Relaxed structures: Ca2VN3

In Ca2VN3, one V atom in 6 was replaced by Mo or Ta. All runs used one cell of 36 atoms, in which the atoms and the lattice relaxed.

Ca2VN3 (Cmc21), relaxed in r2SCAN+rVV10:
{"group": "Cmc2_1", "cell": {"a": 10.977, "b": 6.379, "c": 5.112}, "sites": [["Ca", "8b", 0.16, 0.3256, 0.0014], ["N", "4a", 0, 0.1062, 0.118], ["N", "8b", 0.1365, 0.3038, 0.5217], ["V", "4a", 0, 0.1578, 0.4668]]}

Mo substituting for V in Ca2VN3 (Cmc21), 1 in 6, spin-polarized, relaxed in HSE06:
36
Lattice="-5.5047 3.2222 -5.1602 5.5047 3.2222 -5.1602 0 -6.3927 -5.1281" pbc="T T T"
N -1.576 -1.153 -13.035
N 1.576 -1.153 -13.035
N 0 -2.587 -10.958
N 0 3.917 -10.879
N -4.012 -1.876 -10.402
N 4.012 -1.876 -10.402
N -1.489 1.281 -10.421
N 1.489 1.281 -10.421
Ca -1.737 -1.096 -10.293
Ca 1.737 -1.096 -10.293
V 0 2.2 -10.123
N 0 -3.829 -8.324
N 0 2.464 -8.338
N -1.486 -1.248 -7.838
N 1.486 -1.248 -7.838
N -4.017 1.966 -7.795
N 4.017 1.966 -7.795
Ca -3.735 -2.011 -7.722
Ca 3.735 -2.011 -7.722
Ca -1.75 1.108 -7.713
Ca 1.75 1.108 -7.713
Mo 0 4.317 -7.669
V 0 -2.171 -7.536
N 0 -2.514 -5.756
N -1.491 1.243 -5.246
N 1.491 1.243 -5.246
Ca -3.707 2.134 -5.212
Ca 3.707 2.134 -5.212
Ca -1.758 -1.126 -5.119
Ca 1.758 -1.126 -5.119
V 0 -4.181 -4.954
V 0 2.169 -4.977
N 0 -3.835 -3.174
Ca -1.723 1.143 -2.587
Ca 1.723 1.143 -2.587
V 0 -2.182 -2.347

Mo substituting for V in Ca2VN3 (Cmc21), 1 in 6, spin-polarized, relaxed in PBEsol:
36
Lattice="-5.4983 3.1898 -5.1131 5.4983 3.1898 -5.1131 0 -6.3715 -5.1081" pbc="T T T"
N -1.567 -1.201 -12.932
N 1.567 -1.201 -12.932
N 0 -2.522 -10.827
N 0 3.878 -10.796
N -1.514 1.233 -10.355
N 1.514 1.233 -10.355
N -3.987 -1.918 -10.327
N 3.987 -1.918 -10.327
Ca -1.76 -1.108 -10.202
Ca 1.76 -1.108 -10.202
V 0 2.147 -10.091
N 0 -3.849 -8.257
N 0 2.469 -8.291
N -1.508 -1.244 -7.775
N 1.508 -1.244 -7.775
N -3.986 1.943 -7.752
N 3.986 1.943 -7.752
Ca -3.726 -2.037 -7.678
Ca 3.726 -2.037 -7.678
Ca -1.757 1.091 -7.667
Ca 1.757 1.091 -7.667
V 0 -2.175 -7.486
Mo 0 4.221 -7.547
N 0 -2.502 -5.699
N -1.51 1.232 -5.216
N 1.51 1.232 -5.216
Ca -3.714 2.093 -5.166
Ca 3.714 2.093 -5.166
Ca -1.756 -1.125 -5.101
Ca 1.756 -1.125 -5.101
V 0 -4.181 -4.931
V 0 2.149 -4.927
N 0 -3.855 -3.141
Ca -1.729 1.123 -2.56
Ca 1.729 1.123 -2.56
V 0 -2.176 -2.359

Mo substituting for V in Ca2VN3 (Cmc21), 1 in 6, spin-polarized, relaxed in r2SCAN:
36
Lattice="-5.5238 3.2217 -5.1525 5.5238 3.2217 -5.1525 0 -6.4098 -5.1316" pbc="T T T"
N -1.58 -1.178 -13.026
N 1.58 -1.178 -13.026
N 0 -2.575 -10.955
N 0 3.922 -10.853
N -4.014 -1.895 -10.396
N 4.014 -1.895 -10.396
N -1.503 1.265 -10.419
N 1.503 1.265 -10.419
Ca -1.752 -1.108 -10.284
Ca 1.752 -1.108 -10.284
V 0 2.19 -10.13
N 0 -3.84 -8.31
N 0 2.467 -8.328
N -1.507 -1.251 -7.833
N 1.507 -1.251 -7.833
N -4.021 1.964 -7.793
N 4.021 1.964 -7.793
Ca -3.743 -2.033 -7.724
Ca 3.743 -2.033 -7.724
Ca -1.766 1.099 -7.711
Ca 1.766 1.099 -7.711
Mo 0 4.291 -7.643
V 0 -2.18 -7.528
N 0 -2.514 -5.732
N -1.514 1.237 -5.246
N 1.514 1.237 -5.246
Ca -3.72 2.133 -5.206
Ca 3.72 2.133 -5.206
Ca -1.768 -1.128 -5.123
Ca 1.768 -1.128 -5.123
V 0 -4.191 -4.954
V 0 2.157 -4.97
N 0 -3.86 -3.158
Ca -1.731 1.142 -2.587
Ca 1.731 1.142 -2.587
V 0 -2.191 -2.352

Mo substituting for V in Ca2VN3 (Cmc21), 1 in 6, spin-polarized, relaxed in r2SCAN+rVV10:
36
Lattice="-5.5148 3.2211 -5.1209 5.5148 3.2211 -5.1209 0 -6.4001 -5.0949" pbc="T T T"
N -1.585 -1.168 -12.941
N 1.585 -1.168 -12.941
N 0 -2.567 -10.883
N 0 3.937 -10.764
N -4.005 -1.885 -10.326
N 4.005 -1.885 -10.326
N -1.502 1.272 -10.35
N 1.502 1.272 -10.35
Ca -1.746 -1.098 -10.228
Ca 1.746 -1.098 -10.228
V 0 2.198 -10.059
N 0 2.448 -8.257
N 0 -3.842 -8.249
N -1.505 -1.249 -7.784
N 1.505 -1.249 -7.784
Ca -3.735 -2.028 -7.676
Ca 3.735 -2.028 -7.676
Ca -1.767 1.095 -7.665
Ca 1.767 1.095 -7.665
N -4.013 1.967 -7.741
N 4.013 1.967 -7.741
Mo 0 4.293 -7.614
V 0 -2.176 -7.482
N 0 -2.502 -5.688
N -1.511 1.237 -5.213
N 1.511 1.237 -5.213
Ca -3.707 2.141 -5.175
Ca 3.707 2.141 -5.175
Ca -1.767 -1.122 -5.091
Ca 1.767 -1.122 -5.091
V 0 -4.182 -4.919
V 0 2.161 -4.945
N 0 -3.857 -3.124
Ca -1.729 1.138 -2.573
Ca 1.729 1.138 -2.573
V 0 -2.185 -2.33

Ta substituting for V in Ca2VN3 (Cmc21), 1 in 6, relaxed in HSE06:
36
Lattice="-5.5092 3.2142 -5.1453 5.5092 3.2142 -5.1453 0 -6.4331 -5.1483" pbc="T T T"
N -1.608 -1.216 -13.038
N 1.608 -1.216 -13.038
N 0 -2.534 -10.866
N 0 3.895 -10.833
N -4.026 -1.917 -10.391
N 4.026 -1.917 -10.391
N -1.494 1.252 -10.437
N 1.494 1.252 -10.437
Ca -1.774 -1.111 -10.285
Ca 1.774 -1.111 -10.285
V 0 2.154 -10.142
N 0 2.385 -8.352
N 0 -3.884 -8.342
N -1.484 -1.278 -7.829
N 1.484 -1.278 -7.829
N -4.026 1.937 -7.794
N 4.026 1.937 -7.794
Ca -3.737 -2.086 -7.739
Ca 3.737 -2.086 -7.739
Ca -1.773 1.067 -7.716
Ca 1.773 1.067 -7.716
Ta 0 4.208 -7.619
V 0 -2.206 -7.545
N 0 -2.54 -5.767
N -1.475 1.26 -5.26
N 1.475 1.26 -5.26
Ca -3.71 2.131 -5.177
Ca 3.71 2.131 -5.177
Ca -1.752 -1.131 -5.136
Ca 1.752 -1.131 -5.136
V 0 -4.208 -4.954
V 0 2.194 -4.966
N 0 -3.86 -3.17
Ca -1.73 1.136 -2.576
Ca 1.73 1.136 -2.576
V 0 -2.204 -2.345

Ta substituting for V in Ca2VN3 (Cmc21), 1 in 6, relaxed in PBEsol:
36
Lattice="-5.5037 3.2088 -5.0681 5.5037 3.2088 -5.0681 0 -6.4246 -5.0724" pbc="T T T"
N -1.616 -1.21 -12.844
N 1.616 -1.21 -12.844
N 0 -2.512 -10.695
N 0 3.921 -10.624
N -1.511 1.243 -10.282
N 1.511 1.243 -10.282
N -4.006 -1.92 -10.238
N 4.006 -1.92 -10.238
Ca -1.775 -1.106 -10.147
Ca 1.775 -1.106 -10.147
V 0 2.153 -9.994
N 0 -3.902 -8.199
N 0 2.35 -8.199
N -1.499 -1.272 -7.717
N 1.499 -1.272 -7.717
N -4.009 1.941 -7.675
N 4.009 1.941 -7.675
Ca -3.726 -2.088 -7.63
Ca 3.726 -2.088 -7.63
Ca -1.78 1.058 -7.611
Ca 1.78 1.058 -7.611
Ta 0 4.198 -7.529
V 0 -2.208 -7.442
N 0 -2.513 -5.657
N -1.489 1.245 -5.183
N 1.489 1.245 -5.183
Ca -1.756 -1.126 -5.065
Ca 1.756 -1.126 -5.065
Ca -3.695 2.137 -5.106
Ca 3.695 2.137 -5.106
V 0 -4.197 -4.883
V 0 2.192 -4.906
N 0 -3.879 -3.09
Ca -1.732 1.127 -2.546
Ca 1.732 1.127 -2.546
V 0 -2.204 -2.303

Ta substituting for V in Ca2VN3 (Cmc21), 1 in 6, relaxed in r2SCAN:
36
Lattice="-5.5269 3.2227 -5.1295 5.5269 3.2227 -5.1295 0 -6.4517 -5.1335" pbc="T T T"
N -1.614 -1.221 -12.997
N 1.614 -1.221 -12.997
N 0 -2.533 -10.827
N 0 3.918 -10.783
N -4.029 -1.928 -10.362
N 4.029 -1.928 -10.362
N -1.509 1.252 -10.406
N 1.509 1.252 -10.406
Ca -1.783 -1.112 -10.261
Ca 1.783 -1.112 -10.261
V 0 2.162 -10.111
N 0 -3.906 -8.305
N 0 2.385 -8.312
N -1.499 -1.279 -7.808
N 1.499 -1.279 -7.808
N -4.03 1.946 -7.773
N 4.03 1.946 -7.773
Ca -3.745 -2.096 -7.719
Ca 3.745 -2.096 -7.719
Ca -1.784 1.067 -7.699
Ca 1.784 1.067 -7.699
Ta 0 4.219 -7.6
V 0 -2.215 -7.525
N 0 -2.537 -5.736
N -1.49 1.259 -5.245
N 1.49 1.259 -5.245
Ca -3.718 2.14 -5.165
Ca 3.718 2.14 -5.165
Ca -1.762 -1.13 -5.125
Ca 1.762 -1.13 -5.125
V 0 2.201 -4.955
V 0 -4.219 -4.941
N 0 -3.884 -3.146
Ca -1.74 1.133 -2.573
Ca 1.74 1.133 -2.573
V 0 -2.211 -2.338

Ta substituting for V in Ca2VN3 (Cmc21), 1 in 6, relaxed in r2SCAN+rVV10:
36
Lattice="-5.5167 3.2182 -5.1001 5.5167 3.2182 -5.1001 0 -6.4427 -5.104" pbc="T T T"
N -1.615 -1.218 -12.921
N 1.615 -1.218 -12.921
N 0 -2.526 -10.762
N 0 3.921 -10.706
N -4.02 -1.925 -10.302
N 4.02 -1.925 -10.302
N -1.51 1.25 -10.345
N 1.51 1.25 -10.345
Ca -1.78 -1.108 -10.208
Ca 1.78 -1.108 -10.208
V 0 2.159 -10.054
N 0 -3.906 -8.252
N 0 2.373 -8.257
N -1.499 -1.278 -7.764
N 1.499 -1.278 -7.764
Ca -3.736 -2.095 -7.677
Ca 3.736 -2.095 -7.677
Ca -1.783 1.062 -7.659
Ca 1.783 1.062 -7.659
N -4.021 1.943 -7.727
N 4.021 1.943 -7.727
Ta 0 4.212 -7.564
V 0 -2.213 -7.485
N 0 -2.529 -5.697
N -1.489 1.255 -5.216
N 1.489 1.255 -5.216
Ca -1.76 -1.127 -5.098
Ca 1.76 -1.127 -5.098
Ca -3.707 2.141 -5.137
Ca 3.707 2.141 -5.137
V 0 -4.212 -4.912
V 0 2.198 -4.93
N 0 -3.883 -3.117
Ca -1.737 1.128 -2.561
Ca 1.737 1.128 -2.561
V 0 -2.209 -2.322
